Relaxed structures: Pca21 Bi2MoO6(110) on Cmce Bi2TeO6(110)

1 cell of Bi2MoO6(110) on 2 of Bi2TeO6(110), with [001] along [001]; the film is strained by +1.5% and −1.8% in the plane and +0.2% along its normal. The learned potential PET-MAD placed the film on the substrate, for up to three pairs of terminations. DFT then relaxed up to 6 Å on each side of the interface, with the rest of the substrate held and the rest of the film rigid, and the same atoms of each slab alone.

The interface (64 Bi, 16 Mo, 192 O and 16 Te atoms), relaxed in r2SCAN+rVV10:
288
Lattice="5.3732 0 0 0 17.3408 0 0 0 56" pbc="T T F"
O 2.069 2.258 7.297
O 2.069 10.928 7.297
Bi 0.202 5.498 8.293
Bi 0.202 14.168 8.293
O 2.377 4.639 8.641
O 2.377 13.309 8.641
O 1.411 7.132 8.774
O 1.411 15.803 8.774
Te 2.682 2.768 8.915
O 4.197 7.064 8.866
Te 2.682 11.439 8.915
O 4.197 15.734 8.866
O 4.456 3.376 9.534
O 4.456 12.046 9.534
Bi 5.365 0.052 9.628
O 3.104 1.069 9.623
Bi 5.365 8.723 9.628
O 3.104 9.739 9.623
Bi 2.726 6.433 10.384
Bi 2.726 15.103 10.384
O 1.537 2.81 10.469
O 1.537 11.48 10.469
O 0.316 5.338 10.58
O 0.316 14.008 10.58
Te 5.364 3.627 11.342
O 1.328 8.023 11.332
Te 5.364 12.298 11.342
O 1.328 16.694 11.332
O 4.079 8.047 11.353
O 4.079 16.717 11.353
O 4.959 1.91 11.926
O 4.959 10.581 11.926
Bi 2.761 0.972 12.152
Bi 2.761 9.643 12.152
O 3.84 4.432 12.261
O 3.84 13.102 12.261
O 1.137 3.815 12.87
O 1.137 12.485 12.87
Bi 0.07 7.273 13.048
Bi 0.07 15.944 13.048
O 2.293 6.258 13.34
O 2.293 14.928 13.34
O 1.343 0.172 13.91
O 4.03 0.208 13.898
Te 2.687 4.525 13.904
O 1.343 8.842 13.91
O 4.03 8.879 13.898
Te 2.687 13.196 13.904
O 3.08 2.793 14.467
O 3.08 11.463 14.467
Bi 5.321 1.828 14.781
Bi 5.321 10.499 14.781
O 4.03 5.36 15.042
O 4.03 14.03 15.042
O 1.343 4.52 15.315
O 1.343 13.19 15.315
Bi 2.635 8.051 15.576
Bi 2.635 16.722 15.576
O 0.393 7.087 15.89
O 0.393 15.757 15.89
O 4.03 1.037 16.447
O 4.03 9.708 16.447
O 1.343 1.001 16.459
Te 0 5.354 16.453
O 1.343 9.671 16.459
Te 0 14.025 16.453
O 4.98 3.622 17.017
O 4.98 12.292 17.017
Bi 2.739 2.657 17.33
Bi 2.739 11.328 17.33
O 4.03 6.189 17.592
O 4.03 14.859 17.592
O 1.343 5.349 17.865
O 1.343 14.019 17.865
Bi 0.052 0.21 18.126
Bi 0.052 8.88 18.126
O 2.293 7.916 18.44
O 2.293 16.586 18.44
O 1.343 1.83 19.009
O 4.03 1.866 18.997
Te 2.687 6.183 19.003
O 1.343 10.5 19.009
O 4.03 10.537 18.997
Te 2.687 14.854 19.003
O 3.08 4.451 19.566
O 3.08 13.121 19.566
Bi 5.321 3.486 19.88
Bi 5.321 12.157 19.88
O 4.03 7.018 20.141
O 4.03 15.688 20.141
O 1.343 6.178 20.414
O 1.343 14.848 20.414
Bi 2.635 1.039 20.676
Bi 2.635 9.709 20.676
O 0.393 0.074 20.989
O 0.393 8.745 20.989
O 4.03 2.695 21.547
O 4.03 11.366 21.547
O 1.343 2.659 21.558
Te 0 7.012 21.553
O 1.343 11.329 21.558
Te 0 15.683 21.553
O 4.98 5.28 22.116
O 4.98 13.95 22.116
Bi 2.742 4.291 22.415
Bi 2.742 12.989 22.447
O 3.835 16.441 22.538
O 3.855 7.738 22.552
O 1.169 7.144 23.136
O 1.154 15.816 23.114
Bi 0.056 1.858 23.248
Bi 0.05 10.541 23.185
O 2.408 9.634 23.492
O 2.394 0.929 23.677
O 1.335 3.477 24.08
O 4.003 3.493 24.09
Te 2.724 7.891 24.105
O 1.298 12.159 24.106
O 4.013 12.176 24.087
Te 2.713 16.472 24.119
O 2.987 14.669 24.56
O 2.98 6.14 24.74
Bi 5.308 13.789 24.949
Bi 5.316 5.146 24.991
O 4.375 8.504 24.997
O 4.384 16.922 25.024
Bi 2.603 2.643 25.709
O 1.734 8.349 25.712
Bi 2.61 11.337 25.782
O 1.662 16.629 25.764
O 0.335 1.712 25.871
O 0.183 10.457 26.326
Te 0.002 0.018 26.617
O 1.381 4.301 26.627
Te 0.015 8.606 26.648
O 4.058 12.978 26.624
O 4.048 4.327 26.655
O 1.356 12.964 26.657
O 0.053 6.756 26.956
O 5.227 15.635 27.362
O 3.883 0.721 27.523
Bi 2.666 5.932 27.454
Bi 2.677 14.612 27.574
O 3.881 8.719 27.76
O 1.153 0.57 28.145
Bi 5.309 12.149 28.239
Bi 5.307 3.567 28.348
O 1.159 8.862 28.282
O 2.923 11.095 28.304
O 2.915 2.627 28.93
Mo 2.648 0.809 29.197
O 1.371 5.166 29.16
O 4.052 5.198 29.203
Mo 2.635 9.508 29.186
O 1.336 13.831 29.218
O 4.04 13.785 29.161
O 3.052 16.345 29.413
Bi 5.231 15.446 29.958
O 3.042 7.905 30.079
Bi 5.263 6.848 30.156
O 4.457 10.132 30.171
O 4.474 0.961 30.307
O 1.797 10.24 30.578
O 1.811 1.01 30.756
Bi 2.569 4.337 30.797
O 0.429 3.283 30.912
Bi 2.538 13.074 30.991
O 0.317 12.156 31.569
Mo 5.29 1.687 31.712
O 1.399 6.01 31.733
Mo 5.285 10.347 31.729
O 4.04 14.699 31.71
O 4.091 6.037 31.822
O 1.352 14.717 31.819
O 0.389 8.582 32.042
Bi 2.601 7.651 32.542
O 3.912 2.296 32.623
O 0.288 0.146 32.676
O 3.918 10.428 32.841
Bi 2.539 16.386 32.756
O 1.22 2.51 33.298
O 2.989 12.796 33.423
Bi 5.229 13.894 33.367
O 1.229 10.649 33.496
Bi 5.295 5.3 33.564
O 3.096 4.355 34.093
O 1.403 6.911 34.315
O 4.021 15.557 34.312
Mo 2.6 2.588 34.397
O 4.086 6.937 34.402
Mo 2.604 11.268 34.413
O 1.324 15.584 34.409
O 2.992 0.778 34.534
Bi 5.224 17.196 35.137
Bi 5.284 8.589 35.332
O 3.091 9.678 35.251
O 4.493 11.919 35.346
O 4.494 2.651 35.527
O 1.813 12.052 35.797
O 1.803 2.777 35.975
Bi 2.604 6.119 35.986
O 0.404 5.023 36.069
Bi 2.543 14.858 36.181
O 0.305 13.924 36.786
Mo 5.288 3.438 36.906
O 1.401 7.768 36.92
Mo 5.289 12.117 36.924
O 4.015 16.464 36.912
O 4.087 7.792 37.002
O 1.328 16.493 37.011
O 0.412 10.347 37.227
Bi 2.601 9.421 37.745
O 3.909 4.058 37.822
Bi 2.531 0.82 37.949
O 0.307 1.929 37.914
O 3.91 12.161 38.032
O 1.221 4.322 38.489
O 2.993 14.556 38.608
Bi 5.223 15.672 38.57
O 1.222 12.425 38.701
Bi 5.294 7.071 38.767
O 3.096 6.135 39.291
O 1.403 8.691 39.514
O 4.021 17.337 39.511
O 1.324 0.024 39.607
Mo 2.6 4.368 39.595
O 4.086 8.718 39.6
Mo 2.604 13.048 39.612
O 2.992 2.558 39.732
Bi 5.224 1.636 40.336
O 3.091 11.459 40.45
Bi 5.284 10.369 40.53
O 4.493 13.699 40.545
O 4.494 4.431 40.726
O 1.813 13.832 40.995
O 1.803 4.558 41.174
Bi 2.604 7.899 41.185
O 0.404 6.803 41.267
Bi 2.543 16.639 41.38
O 0.305 15.704 41.984
O 4.015 0.903 42.11
Mo 5.288 5.219 42.104
O 1.401 9.548 42.119
Mo 5.289 13.897 42.122
O 1.328 0.932 42.21
O 4.087 9.572 42.201
O 0.412 12.127 42.425
Bi 2.601 11.201 42.943
O 3.909 5.839 43.02
O 0.307 3.709 43.112
Bi 2.525 2.538 43.157
O 3.99 13.941 43.317
O 1.222 6.153 43.672
O 2.994 16.381 43.679
Bi 5.195 0.087 43.8
O 1.336 14.159 43.859
Bi 5.333 8.868 43.97
O 2.98 4.256 44.728
O 3.191 7.758 44.726
O 1.412 10.442 44.714
Mo 2.594 6.041 44.771
O 4.1 10.458 44.806
Mo 2.569 14.999 44.807
O 3.973 1.681 44.854
O 1.328 1.77 44.893
Bi 5.152 3.498 45.577
O 4.385 15.821 45.677
Bi 5.319 12.122 45.771
O 3.068 13.537 45.947
O 1.627 15.915 45.94
O 4.332 5.83 46.21
O 1.69 5.889 46.374
O 0.417 8.421 46.545
Bi 2.685 9.804 46.493
Bi 2.485 1.387 46.675
O 3.725 3.107 47.177
O 1.405 11.43 47.235
O 4.02 11.426 47.321
Mo 5.096 15.673 47.345
O 1.157 3.063 47.424
Mo 5.046 7.016 47.389
O 0.579 14.058 47.591
O 0.395 17.18 47.884
Bi 2.394 4.646 48.027
Bi 2.636 13.023 47.989
O 3.63 7.66 48.145
O 3.653 15.447 48.292
O 0.515 6.133 48.673

The strained slab of Pca21 Bi2MoO6(110) alone (32 Bi, 16 Mo and 96 O atoms), relaxed in r2SCAN+rVV10:
144
Lattice="5.3732 0 0 0 17.3408 0 0 0 34.56" pbc="T T F"
O 3.228 10.378 6.871
O 0.975 1.067 7.239
O 0.954 8.866 7.395
Bi 5.324 3.455 7.537
Bi 5.074 11.845 7.489
O 3.069 16.632 7.644
O 3.296 2.401 7.94
Mo 2.386 9.475 8.147
O 3.853 13.416 8.13
Mo 2.415 0.803 8.184
O 1.342 5.044 8.212
O 4.097 5.046 8.296
O 1.046 13.354 8.371
Bi 5.194 15.089 8.87
Bi 0.005 6.673 9.048
O 3.122 8.054 8.964
O 4.421 10.579 9.159
O 1.697 10.643 9.356
O 4.312 0.548 9.6
O 0.391 2.929 9.581
Bi 2.641 4.367 9.763
O 1.706 0.645 9.853
Bi 2.478 12.979 9.967
O 4.035 14.712 10.643
Mo 5.259 1.476 10.715
O 1.422 6.021 10.724
O 1.303 14.81 10.676
O 4.105 6.032 10.816
O 0.513 8.713 10.812
Mo 5.302 10.437 10.768
O 0.328 12.214 10.829
Bi 2.638 7.617 11.569
O 4.019 2.312 11.662
Bi 2.514 16.415 11.738
O 3.917 10.332 11.847
O 0.325 0.103 11.854
O 1.302 2.541 12.229
Bi 5.231 13.969 12.386
O 1.256 10.586 12.508
O 3.02 12.781 12.467
Bi 5.277 5.272 12.597
O 3.107 4.357 13.108
O 1.414 6.913 13.33
O 4.032 15.559 13.327
Mo 2.611 2.59 13.412
O 4.097 6.939 13.416
Mo 2.615 11.27 13.428
O 1.335 15.586 13.424
O 3.003 0.78 13.549
Bi 5.235 17.198 14.152
Bi 5.295 8.591 14.346
O 3.102 9.68 14.266
O 4.504 11.921 14.361
O 4.505 2.653 14.542
O 1.825 12.054 14.812
O 1.814 2.779 14.99
Bi 2.616 6.121 15.001
O 0.415 5.025 15.084
Bi 2.554 14.86 15.196
O 0.316 13.926 15.801
Mo 5.299 3.44 15.921
O 1.412 7.769 15.935
Mo 5.3 12.119 15.939
O 4.026 16.466 15.927
O 4.098 7.794 16.017
O 1.339 16.494 16.026
O 0.423 10.349 16.242
O 3.92 4.06 16.837
Bi 2.612 9.423 16.759
O 0.318 1.931 16.928
Bi 2.542 0.822 16.964
O 3.921 12.163 17.047
O 1.232 4.324 17.503
O 3.004 14.558 17.622
Bi 5.235 15.674 17.585
O 1.233 12.427 17.715
Bi 5.306 7.072 17.782
O 3.107 6.137 18.306
O 4.032 -0.002 18.525
O 1.414 8.693 18.528
O 1.335 0.026 18.622
Mo 2.611 4.37 18.61
O 4.097 8.72 18.615
Mo 2.615 13.05 18.627
O 3.003 2.56 18.747
Bi 5.235 1.638 19.35
Bi 5.295 10.371 19.545
O 3.102 11.46 19.464
O 4.504 13.701 19.559
O 4.505 4.433 19.74
O 1.825 13.834 20.01
O 1.814 4.56 20.189
Bi 2.616 7.901 20.199
O 0.415 6.805 20.282
Bi 2.554 16.64 20.395
O 0.316 15.706 20.999
O 4.026 0.905 21.125
Mo 5.299 5.221 21.119
O 1.412 9.55 21.134
Mo 5.3 13.899 21.137
O 1.339 0.934 21.224
O 4.098 9.574 21.216
O 0.423 12.129 21.44
O 3.92 5.841 22.035
Bi 2.612 11.203 21.958
O 0.318 3.711 22.127
Bi 2.536 2.54 22.171
O 4.001 13.943 22.332
O 1.233 6.155 22.686
O 3.005 16.383 22.694
Bi 5.206 0.089 22.814
O 1.347 14.16 22.873
Bi 5.344 8.87 22.985
O 2.991 4.258 23.743
O 3.202 7.76 23.741
O 1.423 10.444 23.729
Mo 2.606 6.043 23.786
O 4.111 10.46 23.821
Mo 2.58 15.001 23.822
O 3.985 1.683 23.869
O 1.339 1.772 23.908
Bi 5.163 3.5 24.592
O 4.396 15.823 24.692
Bi 5.33 12.124 24.786
O 3.079 13.539 24.961
O 1.639 15.917 24.954
O 4.343 5.832 25.224
O 1.702 5.891 25.388
Bi 2.696 9.805 25.508
O 0.428 8.423 25.56
Bi 2.496 1.389 25.69
O 3.736 3.109 26.192
O 1.416 11.432 26.25
O 4.032 11.428 26.336
O 1.168 3.065 26.439
Mo 5.057 7.018 26.404
Mo 5.108 15.675 26.36
O 0.591 14.06 26.606
O 0.406 17.182 26.898
Bi 2.406 4.648 27.042
Bi 2.647 13.025 27.003
O 3.642 7.662 27.16
O 3.664 15.449 27.307
O 0.526 6.135 27.688
